Relaxed structures: KInOSe

A uniaxial stress strained KInOSe along [100]. Positive strain is tensile. Indices refer to the conventional cell of the ordered crystal (Pmm2). The atoms and the rest of the lattice relaxed, so that the only stress is the imposed one.

KInOSe (Pmm2), -2.4% uniaxial strain along [100], relaxed in PBEsol (VASP):
{"group": "Pmm2", "cell": {"a": 3.498, "b": 4.173, "c": 6.907}, "sites": [["In", "1a", 0, 0, 0.9691], ["K", "1d", 0.5, 0.5, 0.5748], ["O", "1c", 0.5, 0, 0.7977], ["Se", "1b", 0, 0.5, 0.1883]]}

KInOSe (Pmm2), -1.2% uniaxial strain along [100], relaxed in PBEsol (VASP):
{"group": "Pmm2", "cell": {"a": 3.541, "b": 4.175, "c": 6.866}, "sites": [["In", "1a", 0, 0, 0.9684], ["K", "1d", 0.5, 0.5, 0.5744], ["O", "1c", 0.5, 0, 0.799], ["Se", "1b", 0, 0.5, 0.1882]]}

KInOSe (Pmm2), +1.2% uniaxial strain along [100], relaxed in PBEsol (VASP):
{"group": "Pmm2", "cell": {"a": 3.627, "b": 4.185, "c": 6.782}, "sites": [["In", "1a", 0, 0, 0.9668], ["K", "1d", 0.5, 0.5, 0.574], ["O", "1c", 0.5, 0, 0.8014], ["Se", "1b", 0, 0.5, 0.1878]]}

KInOSe (Pmm2), +2.4% uniaxial strain along [100], relaxed in PBEsol (VASP):
{"group": "Pmm2", "cell": {"a": 3.67, "b": 4.193, "c": 6.741}, "sites": [["In", "1a", 0, 0, 0.9658], ["K", "1d", 0.5, 0.5, 0.574], ["O", "1c", 0.5, 0, 0.8025], ["Se", "1b", 0, 0.5, 0.1875]]}

KInOSe (Pmm2), +2.4% uniaxial strain along [100], other dimensions held, relaxed in PBEsol (VASP):
{"group": "Pmm2", "cell": {"a": 3.67, "b": 4.18, "c": 6.823}, "sites": [["In", "1a", 0, 0, 0.966], ["K", "1d", 0.5, 0.5, 0.5733], ["O", "1c", 0.5, 0, 0.8035], ["Se", "1b", 0, 0.5, 0.1872]]}
